Relaxed structures from a DFT study of these cases:
- a regular Si-Si bond with added NH near the interface of nitrided SiO2 on Si(001)
- a regular Si-Si bond near the interface of nitrided SiO2 on Si(001)

They can include metastable forms and reference structures, such as a clean host or a free molecule. Learned potentials proposed many of the starting structures, and made any amorphous part.

A periodic cell (H6N10O79Si169), relaxed in r2SCAN:
264
Lattice="12.1738 0 0 0 12.1738 0 0.1774 0.0424 29.7856" pbc="T T T"
O 0.741 5.764 0.125
O 4.854 9.845 0.163
O 7.208 2.589 0.298
Si 10.689 11.719 0.331
Si 1.605 0.284 0.365
Si 8.757 3.046 0.549
Si 4.029 5.381 0.543
O 1.288 3.406 0.631
Si 10.764 7.877 0.593
Si 6.352 10.363 0.603
Si 5.775 1.91 0.658
Si 8.484 6.991 0.723
Si 3.409 9.275 0.719
Si 0.071 6.335 1.552
Si 9.785 1.258 1.728
Si 1.407 2.207 1.741
Si 10.936 9.873 1.805
Si 4.849 3.662 1.893
Si 8.607 4.96 1.88
Si 3.752 7.287 1.87
Si 7.342 8.641 1.895
Si 6.097 0.034 1.996
Si 2.411 10.933 1.962
Si 11.637 1.841 3.092
Si 10.555 5.437 3.083
Si 1.834 6.753 3.117
Si 8.02 0.615 3.209
Si 3.074 2.97 3.242
Si 6.732 4.321 3.19
Si 5.552 7.917 3.236
Si 9.157 9.283 3.239
Si 0.587 10.301 3.241
Si 4.233 11.64 3.293
Si 9.851 7.325 4.436
Si 0.028 0.026 4.522
Si 7.372 2.473 4.525
Si 11.05 3.646 4.516
Si 2.424 4.881 4.479
Si 6.143 6.104 4.593
Si 1.244 8.504 4.579
Si 4.891 9.758 4.562
Si 3.695 1.247 4.679
Si 8.57 11.027 4.653
Si 1.831 0.624 5.942
Si 5.568 1.86 5.941
Si 9.201 3.077 5.881
Si 0.656 4.276 5.905
Si 4.264 5.487 5.873
Si 8.022 6.72 5.859
Si 11.594 7.918 5.912
Si 3.078 9.134 5.92
Si 6.714 10.381 5.933
Si 10.422 11.614 5.951
Si 7.372 8.534 7.242
Si 6.131 0.025 7.302
Si 9.797 1.267 7.279
Si 1.254 2.468 7.286
Si 4.91 3.689 7.267
Si 8.594 4.905 7.252
Si 12.211 6.099 7.268
Si 3.684 7.301 7.267
Si 11.013 9.755 7.277
Si 2.467 10.963 7.273
Si 7.976 0.628 8.63
Si 11.61 1.87 8.65
Si 3.088 3.068 8.637
Si 6.746 4.311 8.611
Si 10.4 5.511 8.637
Si 1.86 6.704 8.638
Si 5.534 7.915 8.599
Si 9.175 9.155 8.627
Si 0.664 10.349 8.641
Si 4.288 11.585 8.637
Si 12.226 0.016 9.975
Si 3.669 1.235 9.992
Si 7.359 2.466 9.954
Si 11.019 3.703 9.999
Si 2.492 4.895 10.015
Si 6.139 6.123 10.001
Si 9.779 7.334 10
Si 1.262 8.527 10.006
Si 4.908 9.736 9.968
Si 8.573 10.974 9.995
Si 5.522 1.851 11.29
Si 9.181 3.094 11.316
Si 6.727 10.353 11.328
Si 10.416 11.578 11.335
Si 1.851 0.613 11.37
Si 0.671 4.277 11.377
Si 4.315 5.541 11.384
Si 7.957 6.724 11.374
Si 11.6 7.949 11.363
Si 3.097 9.12 11.36
Si 6.085 0.018 12.64
Si 9.833 1.27 12.629
Si 1.263 2.437 12.747
Si 4.962 3.676 12.657
Si 8.571 4.882 12.72
Si 12.234 6.125 12.701
Si 7.333 8.552 12.731
Si 10.993 9.774 12.741
Si 2.445 10.928 12.709
Si 3.712 7.357 12.809
Si 7.963 0.677 13.87
Si 3.174 3.044 14.007
Si 10.422 5.491 14.039
Si 4.264 11.558 14.031
Si 11.592 1.822 14.108
Si 6.742 4.265 14.083
Si 1.835 6.72 14.125
Si 9.147 9.189 14.083
Si 0.65 10.308 14.13
Si 5.561 7.98 14.186
Si 7.352 2.384 15.349
Si 8.478 11.115 15.303
Si 3.732 1.221 15.381
Si 2.527 4.831 15.356
Si 9.778 7.299 15.357
Si 11.007 3.716 15.454
Si 6.149 6.049 15.488
Si 4.943 9.88 15.544
Si 12.205 12.12 15.481
Si 1.185 8.497 15.577
Si 5.725 1.282 16.633
Si 1.823 0.889 16.713
Si 9.233 2.804 16.682
Si 0.858 3.877 16.676
Si 4.162 5.813 16.731
Si 7.923 6.966 16.711
Si 6.581 11.22 16.709
Si 10.193 11.876 16.694
Si 3.178 8.884 16.797
Si 11.391 8.025 16.873
H 10.829 9.4 16.897
O 3.702 7.352 17.031
O 7.254 8.488 17.009
N 10.036 1.365 17.139
O 1.296 2.376 17.222
H 10.703 1.56 17.885
H 5.554 1.854 17.995
O 0.742 4.871 17.962
O 2.269 12.146 18.006
O 8.761 3.47 18.139
O 4.215 5.159 18.231
N 9.929 11.119 18.257
N 3.008 9.491 18.438
O 0.402 10.403 18.416
N 7.152 10.797 18.366
Si 7.033 9.083 18.519
Si 1.935 10.779 18.821
Si 8.387 6.644 19.006
O 5.558 8.696 19.022
Si 8.468 11.646 19.088
Si 11.185 10.481 19.249
O 8.209 1.098 19.26
Si 11.178 7.42 19.251
O 8.113 8.239 19.413
Si 8.296 2.711 19.512
Si 0.832 5.185 19.542
O 7.134 5.775 19.529
Si 4.061 8.731 19.604
Si 3.787 5.589 19.744
N 9.931 6.168 19.655
O 0.413 6.747 19.74
O 3.669 7.193 19.943
O 6.823 3.229 19.996
O 2.329 4.951 20.095
N 10.965 8.946 20.098
O 11.86 4.291 20.262
O 1.958 11.029 20.416
O 11.304 11.661 20.382
Si 6.514 4.718 20.575
O 8.72 11.159 20.623
Si 10.345 4.762 20.679
O 4.922 4.949 20.706
N 9.365 3.274 20.777
O 4.043 9.617 20.967
Si 10.06 11.645 21.428
Si 2.91 10.568 21.639
Si 10.723 8.966 21.826
O 7.33 5.016 21.949
O 9.829 0.876 22.098
O 10.486 5.319 22.218
Si 9.294 2.377 22.296
O 9.415 8.141 22.287
O 3.464 11.933 22.299
O 10.457 10.461 22.429
O 12.026 8.442 22.635
O 2.155 9.693 22.756
O 7.829 2.223 23.017
O 5.833 0.487 23.089
O 10.361 2.997 23.325
Si 7.025 5.646 23.404
Si 10.977 4.473 23.515
O 5.429 5.513 23.478
Si 4.293 0.306 23.559
O 0.411 4.417 23.595
O 7.393 7.215 23.576
Si 0.95 9.096 23.632
Si 8.713 8.149 23.758
Si 6.975 1.219 23.981
O 2.877 5.237 24.009
O 3.841 1.763 24.149
O 8.376 9.645 24.31
O 7.773 4.772 24.545
O 7.92 0.075 24.57
Si 4.351 5.422 24.646
O 1.448 7.912 24.612
O 0.375 10.273 24.567
Si 1.552 4.628 24.709
H 9.614 7.512 24.712
O 4.13 11.385 24.742
O 10.361 5.032 24.896
O 10.287 11.439 25.08
O 6.174 1.954 25.228
Si 8.73 10.992 25.154
Si 4.614 2.449 25.431
O 1.863 3.283 25.543
O 4.64 4.071 25.494
O 4.501 6.778 25.514
Si 8.969 4.635 25.636
Si 11.662 10.916 25.739
O 1.061 5.638 25.849
O 5.346 9.38 25.888
Si 0.89 7.214 25.962
Si 4.338 10.638 26.143
O 9.049 3.136 26.244
O 11.494 7.45 26.219
Si 5.254 7.854 26.466
O 0.351 12.057 26.484
O 2.96 9.982 26.712
O 8.36 10.76 26.708
O 8.72 5.65 26.848
O 6.735 7.352 26.792
N 3.758 2.032 26.891
O 11.257 9.885 26.91
Si 2.278 2.927 27.07
O 1.695 7.743 27.246
O 4.836 11.733 27.247
O 9.209 8.197 27.259
Si 10.807 8.406 27.321
O 10.787 1.483 27.473
Si 8.144 7.005 27.482
Si 9.385 2.263 27.577
O 1.142 2.023 27.74
Si 2.856 8.72 27.737
Si 12.234 0.843 27.76
N 8.221 1.047 27.845
H 7.255 1.344 27.777
O 4.293 7.951 27.771
Si 4.197 0.836 28.042
O 2.334 4.244 28.039
Si 8.432 11.549 28.12
O 9.528 3.311 28.825
O 11.344 8.087 28.797
O 9.851 11.326 28.897
O 2.936 0.405 28.966
O 5.337 1.472 29.001
O 7.281 10.854 29.02
O 7.926 6.784 29.055
H 5.116 5.623 29.17
O 2.546 9.179 29.241
N 0.202 0.102 29.341
Si 2.088 4.698 29.595

A periodic cell (H6N10O79Si169, charge -2), relaxed in r2SCAN:
264
Lattice="12.1738 0 0 0 12.1738 0 0.1774 0.0424 29.7856" pbc="T T T"
O 0.763 5.774 0.126
O 4.865 9.857 0.14
O 7.224 2.601 0.262
Si 10.702 11.734 0.343
Si 1.615 0.294 0.37
Si 4.049 5.387 0.546
Si 8.771 3.059 0.551
O 1.312 3.394 0.6
Si 10.784 7.875 0.582
Si 6.358 10.37 0.615
Si 5.796 1.927 0.662
Si 8.506 7.011 0.723
Si 3.428 9.284 0.725
Si 0.079 6.34 1.561
Si 9.8 1.275 1.731
Si 1.423 2.215 1.739
Si 10.953 9.874 1.784
Si 4.872 3.672 1.9
Si 8.626 4.976 1.87
Si 3.773 7.295 1.866
Si 7.358 8.652 1.897
Si 6.115 0.049 1.992
Si 2.428 10.942 1.962
Si 11.658 1.857 3.086
Si 10.57 5.456 3.08
Si 1.85 6.759 3.11
Si 8.039 0.628 3.206
Si 3.088 2.982 3.237
Si 6.759 4.334 3.187
Si 5.57 7.927 3.234
Si 9.185 9.283 3.227
Si 0.599 10.308 3.229
Si 4.252 11.652 3.289
Si 9.87 7.332 4.434
Si 0.048 0.038 4.508
Si 7.396 2.485 4.521
Si 11.062 3.662 4.512
Si 2.45 4.894 4.47
Si 6.164 6.117 4.596
Si 1.265 8.512 4.569
Si 4.913 9.771 4.555
Si 8.597 11.032 4.643
Si 3.711 1.259 4.677
Si 1.848 0.63 5.941
Si 5.589 1.877 5.934
Si 9.221 3.093 5.883
Si 0.678 4.287 5.896
Si 4.287 5.5 5.87
Si 8.043 6.732 5.861
Si 11.615 7.922 5.904
Si 3.1 9.147 5.912
Si 6.742 10.388 5.923
Si 10.443 11.624 5.948
Si 8.612 4.917 7.242
Si 7.395 8.541 7.23
Si 6.162 0.036 7.279
Si 9.819 1.28 7.271
Si 1.279 2.483 7.278
Si 4.937 3.707 7.26
Si 0.061 6.108 7.261
Si 3.715 7.321 7.253
Si 11.036 9.759 7.263
Si 2.488 10.967 7.278
Si 7.998 0.642 8.619
Si 11.634 1.884 8.643
Si 3.117 3.09 8.627
Si 6.769 4.328 8.605
Si 10.421 5.518 8.627
Si 1.891 6.727 8.62
Si 5.568 7.923 8.586
Si 9.204 9.152 8.611
Si 0.681 10.347 8.645
Si 4.327 11.591 8.618
Si 7.382 2.486 9.947
Si 4.951 9.741 9.949
Si 0.08 0.028 9.963
Si 3.716 1.25 9.966
Si 11.043 3.715 10
Si 2.536 4.935 9.993
Si 6.175 6.141 10.009
Si 9.803 7.335 10.003
Si 1.278 8.522 10.023
Si 8.6 10.975 9.973
Si 1.901 0.626 11.329
Si 5.555 1.865 11.289
Si 9.195 3.105 11.313
Si 0.712 4.327 11.34
Si 3.147 9.123 11.329
Si 6.767 10.352 11.317
Si 10.438 11.579 11.309
Si 4.351 5.567 11.384
Si 7.994 6.731 11.394
Si 11.608 7.928 11.391
Si 6.13 0.019 12.619
Si 9.835 1.262 12.597
Si 1.355 2.495 12.658
Si 5.011 3.703 12.65
Si 8.606 4.886 12.741
Si 7.366 8.563 12.741
Si 11.014 9.787 12.728
Si 2.525 10.94 12.656
Si 12.224 6.097 12.756
Si 3.73 7.378 12.812
Si 7.988 0.656 13.885
Si 11.66 1.899 13.939
Si 3.224 3.09 13.998
Si 0.722 10.334 14.038
Si 4.317 11.582 14.024
Si 6.779 4.274 14.103
Si 10.43 5.403 14.148
Si 1.837 6.755 14.137
Si 9.184 9.2 14.104
Si 5.579 7.999 14.195
Si 0.379 0.16 15.178
Si 3.926 1.296 15.352
Si 7.463 2.4 15.352
Si 2.533 4.862 15.355
Si 9.787 7.293 15.375
Si 8.464 11.104 15.36
Si 11.057 3.536 15.528
Si 6.156 6.061 15.498
Si 1.169 8.554 15.573
Si 4.936 9.903 15.56
N 11.54 11.987 16.515
Si 2.04 0.964 16.603
Si 5.854 1.324 16.641
Si 9.343 2.404 16.729
Si 0.914 3.843 16.688
Si 4.159 5.839 16.73
Si 7.923 6.991 16.714
Si 3.161 8.902 16.793
Si 6.561 11.225 16.756
Si 11.358 8.077 16.898
Si 9.906 12.148 16.874
O 7.23 8.497 17.048
H 10.73 9.421 17.017
O 3.687 7.373 17.056
H 11.972 11.27 17.083
O 1.472 2.388 17.238
O 2.234 12.082 17.863
H 5.609 1.911 17.986
O 0.734 4.841 17.974
O 8.935 3.195 18.166
O 4.199 5.183 18.238
N 2.965 9.489 18.449
N 9.808 11.27 18.4
O 0.347 10.408 18.529
N 7.068 10.78 18.453
Si 6.98 9.065 18.558
Si 1.916 10.804 18.798
Si 8.381 6.661 19.005
O 5.51 8.648 19.053
Si 8.342 11.616 19.247
Si 11.157 7.428 19.257
Si 11.098 10.526 19.313
O 8.11 1.059 19.406
Si 0.814 5.18 19.545
O 7.116 5.783 19.49
O 8.071 8.239 19.457
Si 8.316 2.665 19.566
Si 4.007 8.723 19.612
Si 3.763 5.593 19.748
N 9.911 6.164 19.679
O 0.391 6.745 19.748
O 6.849 3.261 19.971
O 3.612 7.191 19.981
O 2.312 4.945 20.108
N 10.898 8.956 20.121
O 11.847 4.297 20.288
O 1.997 11.149 20.376
O 11.248 11.645 20.497
Si 6.511 4.74 20.551
Si 10.332 4.762 20.703
O 4.917 4.956 20.7
N 9.362 3.262 20.834
O 8.629 11.127 20.776
O 4 9.627 20.97
Si 9.998 11.622 21.534
Si 2.893 10.624 21.613
O 7.333 5.054 21.921
Si 10.685 8.95 21.852
O 9.791 0.861 22.196
O 10.475 5.32 22.244
O 9.389 8.111 22.323
O 3.475 11.964 22.3
Si 9.294 2.381 22.351
O 10.415 10.424 22.51
O 12.005 8.43 22.64
O 2.082 9.769 22.707
O 5.838 0.511 23.104
O 7.825 2.253 23.07
O 10.377 2.998 23.365
Si 7.026 5.651 23.389
Si 10.985 4.481 23.535
O 5.435 5.469 23.468
Si 4.295 0.33 23.567
O 0.421 4.431 23.594
O 7.343 7.229 23.585
Si 0.93 9.12 23.614
Si 8.675 8.145 23.786
Si 6.973 1.233 24.015
O 2.89 5.249 24.004
O 3.845 1.787 24.156
O 8.353 9.645 24.334
O 7.805 4.79 24.52
O 7.907 0.073 24.591
Si 4.363 5.429 24.643
O 1.482 7.944 24.578
O 0.353 10.273 24.576
Si 1.562 4.647 24.708
H 9.554 7.49 24.745
O 4.125 11.403 24.74
O 10.382 5.04 24.922
O 10.274 11.444 25.095
Si 8.719 10.992 25.178
O 6.168 1.964 25.256
Si 4.61 2.466 25.451
O 1.87 3.307 25.545
O 4.642 4.09 25.512
O 4.533 6.801 25.478
Si 8.976 4.644 25.64
O 1.071 5.676 25.829
Si 11.655 10.929 25.753
Si 0.911 7.254 25.931
O 5.355 9.405 25.875
Si 4.349 10.662 26.146
O 9.042 3.143 26.24
O 11.514 7.506 26.166
Si 5.271 7.876 26.449
O 0.355 12.074 26.475
O 2.976 10.006 26.717
O 8.358 10.757 26.728
O 8.707 5.656 26.846
O 6.754 7.381 26.774
N 3.754 2.048 26.898
O 11.261 9.908 26.933
Si 2.277 2.949 27.078
O 1.71 7.774 27.218
O 9.23 8.198 27.237
O 4.853 11.762 27.236
Si 10.826 8.414 27.314
O 10.788 1.49 27.448
Si 8.152 7.022 27.484
Si 9.388 2.269 27.577
O 1.134 2.044 27.725
O 4.303 7.958 27.746
Si 2.872 8.738 27.736
Si 12.236 0.855 27.761
N 8.223 1.053 27.833
H 7.258 1.359 27.813
O 2.338 4.271 28.03
Si 4.203 0.853 28.051
Si 8.438 11.56 28.137
O 9.543 3.317 28.817
O 11.371 8.054 28.771
O 2.935 0.408 28.949
O 9.862 11.35 28.896
O 5.342 1.494 29
O 7.286 10.866 29.026
O 7.93 6.812 29.05
H 5.123 5.618 29.158
O 2.564 9.18 29.239
N 0.21 0.117 29.332
Si 2.106 4.709 29.602

A periodic cell (H6N10O79Si169, charge -2), relaxed in r2SCAN:
264
Lattice="12.1738 0 0 0 12.1738 0 0.1774 0.0424 29.7856" pbc="T T T"
O 0.742 5.772 0.121
O 4.854 9.859 0.162
O 7.212 2.604 0.29
Si 10.695 11.725 0.339
Si 1.611 0.295 0.373
Si 4.03 5.392 0.548
Si 8.762 3.053 0.558
O 1.286 3.411 0.63
Si 10.766 7.89 0.601
Si 6.354 10.37 0.608
Si 5.78 1.924 0.661
Si 8.486 7.005 0.736
Si 3.409 9.289 0.726
Si 0.072 6.344 1.554
Si 9.788 1.266 1.734
Si 1.408 2.218 1.749
Si 10.938 9.884 1.814
Si 4.853 3.674 1.897
Si 8.61 4.97 1.885
Si 3.752 7.3 1.872
Si 7.341 8.653 1.905
Si 6.102 0.046 1.994
Si 2.416 10.947 1.97
Si 11.64 1.853 3.099
Si 10.559 5.449 3.088
Si 1.833 6.764 3.12
Si 8.021 0.627 3.216
Si 3.077 2.984 3.247
Si 6.735 4.333 3.197
Si 5.551 7.929 3.244
Si 9.156 9.298 3.247
Si 0.59 10.316 3.249
Si 4.239 11.657 3.298
Si 9.851 7.339 4.44
Si 0.032 0.04 4.532
Si 7.375 2.485 4.533
Si 11.053 3.659 4.522
Si 2.427 4.896 4.487
Si 6.144 6.116 4.6
Si 1.246 8.517 4.583
Si 4.892 9.774 4.569
Si 3.701 1.263 4.685
Si 8.57 11.042 4.661
Si 1.836 0.64 5.949
Si 9.203 3.092 5.891
Si 0.658 4.29 5.913
Si 4.267 5.503 5.885
Si 8.024 6.732 5.866
Si 11.592 7.935 5.913
Si 3.079 9.15 5.924
Si 6.715 10.398 5.943
Si 5.572 1.876 5.952
Si 10.422 11.63 5.959
Si 7.376 8.549 7.246
Si 6.134 0.041 7.317
Si 9.799 1.282 7.29
Si 1.257 2.481 7.297
Si 4.915 3.705 7.282
Si 8.596 4.919 7.263
Si 12.205 6.117 7.268
Si 3.687 7.322 7.275
Si 11.014 9.772 7.282
Si 2.47 10.978 7.279
Si 7.98 0.647 8.647
Si 3.092 3.082 8.649
Si 6.748 4.331 8.628
Si 10.402 5.526 8.648
Si 1.853 6.726 8.63
Si 5.543 7.935 8.608
Si 9.179 9.165 8.632
Si 0.667 10.369 8.646
Si 4.289 11.595 8.65
Si 11.611 1.886 8.663
Si 12.227 0.031 9.989
Si 3.666 1.243 10.007
Si 7.367 2.489 9.975
Si 11.019 3.718 10.013
Si 2.476 4.919 10.004
Si 6.149 6.152 10.016
Si 9.778 7.349 10.012
Si 1.257 8.544 10.005
Si 4.93 9.756 9.987
Si 8.582 10.984 10.001
Si 5.521 1.864 11.299
Si 9.182 3.133 11.343
Si 3.103 9.126 11.347
Si 10.419 11.583 11.348
Si 1.843 0.636 11.396
Si 0.67 4.309 11.385
Si 4.292 5.575 11.358
Si 7.969 6.737 11.404
Si 11.608 7.945 11.369
Si 6.751 10.381 11.36
Si 9.843 1.285 12.626
Si 4.92 3.709 12.613
Si 6.141 0.064 12.68
Si 12.16 6.112 12.728
Si 10.995 9.765 12.745
Si 2.474 10.931 12.699
Si 1.252 2.475 12.772
Si 8.616 4.925 12.771
Si 3.697 7.37 12.812
Si 7.36 8.579 12.762
Si 8.006 0.775 13.941
Si 3.173 3.064 14.016
Si 6.687 4.297 14.005
Si 4.302 11.56 14.02
Si 11.605 1.775 14.114
Si 1.809 6.692 14.11
Si 9.182 9.192 14.14
Si 0.693 10.253 14.103
Si 10.495 5.293 14.159
Si 5.556 7.989 14.182
Si 9.784 7.202 15.307
Si 8.601 11.192 15.321
Si 3.812 1.233 15.354
Si 7.419 2.565 15.386
Si 2.434 4.805 15.38
Si 0.163 12.084 15.418
Si 6.122 6.054 15.452
Si 4.978 9.887 15.541
Si 1.188 8.462 15.577
Si 10.844 3.016 15.984
Si 5.814 1.325 16.592
Si 8.826 4.08 16.627
Si 1.933 0.875 16.7
Si 0.798 3.758 16.735
Si 4.132 5.789 16.702
Si 7.995 6.709 16.697
Si 6.662 11.236 16.656
Si 10.37 12.049 16.677
Si 11.35 8.007 16.84
Si 3.197 8.869 16.781
H 10.803 9.387 16.922
N 10.53 1.558 17.022
O 3.705 7.336 17.032
O 7.296 8.363 16.973
O 1.509 2.354 17.281
H 10.136 1.828 17.912
H 5.558 1.823 17.974
O 0.75 4.813 17.996
O 2.368 12.103 17.98
O 4.221 5.151 18.222
N 10.016 11.259 18.223
O 8.734 3.584 18.254
N 7.228 10.771 18.306
Si 7.085 9.04 18.428
N 3.031 9.461 18.435
O 0.444 10.421 18.403
Si 1.984 10.764 18.799
Si 8.392 6.635 19.004
O 5.599 8.728 18.991
Si 8.514 11.664 19.016
O 8.276 1.131 19.156
Si 11.181 7.424 19.214
Si 11.224 10.529 19.216
O 8.13 8.232 19.406
Si 8.293 2.73 19.525
Si 0.839 5.191 19.551
O 7.15 5.772 19.597
Si 4.113 8.723 19.578
Si 3.805 5.584 19.732
N 9.943 6.178 19.682
O 0.42 6.759 19.721
O 3.735 7.188 19.949
O 6.817 3.186 20.073
O 2.34 4.982 20.116
N 10.97 8.976 20.054
O 11.879 4.322 20.331
O 1.994 11.022 20.402
O 11.357 11.661 20.403
Si 6.515 4.696 20.601
O 8.751 11.204 20.567
Si 10.347 4.777 20.692
O 4.92 4.924 20.715
N 9.375 3.272 20.807
O 4.077 9.604 20.96
Si 10.079 11.659 21.399
Si 2.94 10.55 21.616
Si 10.722 8.986 21.773
O 7.316 4.977 21.994
O 9.838 0.87 22.114
Si 9.317 2.376 22.306
O 10.454 5.321 22.251
O 9.428 8.145 22.26
O 3.486 11.915 22.299
O 10.43 10.464 22.41
O 12.026 8.47 22.601
O 2.177 9.69 22.75
O 5.848 0.498 23.088
O 7.858 2.222 23.053
O 10.382 2.985 23.352
Si 7.031 5.649 23.422
Si 4.308 0.304 23.55
Si 10.966 4.474 23.528
O 5.431 5.568 23.502
O 0.403 4.442 23.615
O 7.434 7.209 23.593
Si 0.949 9.108 23.601
Si 8.754 8.149 23.737
Si 6.988 1.221 23.99
O 2.879 5.246 24.011
O 3.845 1.758 24.145
O 8.398 9.635 24.316
O 0.384 10.289 24.547
O 7.906 0.06 24.592
O 7.751 4.775 24.587
O 1.422 7.921 24.598
Si 1.553 4.642 24.715
Si 4.348 5.434 24.654
H 9.673 7.526 24.682
O 4.159 11.392 24.747
O 10.352 5.023 24.92
O 10.292 11.451 25.077
O 6.175 1.952 25.236
Si 8.74 10.986 25.153
Si 4.616 2.449 25.425
O 1.865 3.293 25.544
O 4.642 4.071 25.484
O 4.477 6.777 25.551
Si 8.96 4.631 25.656
Si 11.669 10.918 25.723
O 1.089 5.654 25.866
O 5.352 9.38 25.903
Si 0.891 7.228 25.959
Si 4.354 10.648 26.148
O 11.493 7.431 26.235
O 9.037 3.13 26.262
Si 5.249 7.856 26.484
O 0.356 12.051 26.487
O 2.97 10.003 26.716
O 8.379 10.753 26.712
O 6.728 7.343 26.804
N 3.759 2.036 26.888
O 8.719 5.643 26.876
O 11.26 9.876 26.884
Si 2.28 2.931 27.07
O 1.693 7.777 27.237
O 9.206 8.194 27.252
Si 10.804 8.405 27.318
O 4.848 11.743 27.256
O 10.789 1.477 27.47
Si 8.141 7.005 27.493
Si 9.388 2.257 27.588
O 1.14 2.025 27.73
Si 2.856 8.744 27.743
Si 12.238 0.839 27.761
H 7.26 1.336 27.801
O 4.29 7.97 27.789
N 8.227 1.039 27.859
Si 4.202 0.847 28.045
O 2.338 4.244 28.044
Si 8.443 11.54 28.125
O 9.541 3.306 28.833
O 11.336 8.109 28.8
O 9.863 11.321 28.898
O 2.94 0.419 28.967
O 5.341 1.49 28.999
O 7.29 10.843 29.019
O 7.923 6.804 29.066
H 5.107 5.63 29.166
O 2.542 9.202 29.245
N 0.208 0.108 29.343
Si 2.089 4.704 29.6
